Relaxed surfaces of ZrNb2 (I4/mmm)

Miller indices refer to the conventional cell with roughly a = 3.4 Å, c = 10.3 Å. A slab's termination, or an adsorbate's site, needn't be the most stable one. Unless it was free, the lattice is the bulk crystal's, which may come from another functional.

A (110) slab (8 Nb and 4 Zr atoms), relaxed in RPBE:
12
Lattice="4.8174 0 0 -2.4087 5.2168 0 0 0 22.2261" pbc="T T F"
Zr 0 0 7.535
Nb 2.409 1.921 7.641
Nb 0 3.296 7.641
Zr 2.409 0 9.888
Nb 0 1.857 9.884
Nb 2.409 3.36 9.884
Zr 0 0 12.338
Nb 2.409 1.857 12.342
Nb 0 3.36 12.342
Nb 0 1.921 14.585
Nb 2.409 3.296 14.585
Zr 2.409 0 14.691

A (110) slab with H added as an adsorbate (1 H, 24 Nb and 12 Zr atoms), relaxed in RPBE with the first 18 atoms held:
37
Lattice="-7.2261 5.2168 0 -7.2261 -5.2168 0 0 0 22.2261" pbc="T T F"
Zr -9.635 0 6.285
Zr -4.817 0 6.285
Zr 0 0 6.285
Nb -9.635 -3.296 6.391
Nb -4.817 -3.296 6.391
Nb -7.226 -1.921 6.391
Nb -7.226 1.921 6.391
Nb -9.635 3.296 6.391
Nb -4.817 3.296 6.391
Nb -7.226 -3.36 8.634
Nb -9.635 -1.857 8.634
Nb -4.817 -1.857 8.634
Zr -12.043 0 8.638
Zr -7.226 0 8.638
Zr -2.409 0 8.638
Nb -9.635 1.857 8.634
Nb -4.817 1.857 8.634
Nb -7.226 3.36 8.634
Zr -4.818 -0.002 11.047
Nb -9.639 -3.366 11.074
Nb -4.818 -3.371 11.12
Nb -7.221 -1.871 11.098
Zr -9.635 -0.006 11.093
Nb -7.223 1.851 11.082
Nb -9.643 3.355 11.098
Nb -4.816 3.358 11.074
Zr -7.226 5.213 11.074
Nb -7.247 -3.325 13.337
Nb -9.658 -1.928 13.333
Nb -9.583 1.911 13.328
Nb -4.8 1.903 13.313
Nb -7.217 3.279 13.325
Nb -4.814 -1.947 13.378
Zr -7.176 -0.007 13.429
Zr -2.417 0.001 13.438
Zr -12.058 -0.001 13.471
H -5.56 -3.43 14.524

A (110) slab with H added as an adsorbate (1 H, 24 Nb and 12 Zr atoms), relaxed in RPBE with the first 18 atoms held:
37
Lattice="-7.2261 5.2168 0 -7.2261 -5.2168 0 0 0 22.2261" pbc="T T F"
Zr -9.635 0 6.285
Zr -4.817 0 6.285
Zr 0 0 6.285
Nb -9.635 -3.296 6.391
Nb -4.817 -3.296 6.391
Nb -7.226 -1.921 6.391
Nb -7.226 1.921 6.391
Nb -9.635 3.296 6.391
Nb -4.817 3.296 6.391
Nb -7.226 -3.36 8.634
Nb -9.635 -1.857 8.634
Nb -4.817 -1.857 8.634
Zr -12.043 0 8.638
Zr -7.226 0 8.638
Zr -2.409 0 8.638
Nb -9.635 1.857 8.634
Nb -4.817 1.857 8.634
Nb -7.226 3.36 8.634
Zr -4.817 -0.01 11.028
Zr -7.226 -5.214 11.088
Nb -9.64 -3.349 11.11
Nb -4.817 -3.343 11.07
Nb -7.227 -1.854 11.079
Zr -9.635 0.003 11.088
Nb -7.22 1.868 11.11
Nb -9.633 3.363 11.079
Nb -4.817 3.371 11.119
Nb -7.228 -3.274 13.333
Nb -4.817 -1.877 13.308
Nb -9.633 1.943 13.333
Nb -9.619 -1.909 13.351
Zr -12.043 0.02 13.444
Zr -7.208 -0.004 13.435
Zr -2.427 -0.004 13.435
Nb -4.817 1.909 13.36
Nb -7.242 3.308 13.351
H -4.817 3.439 14.585
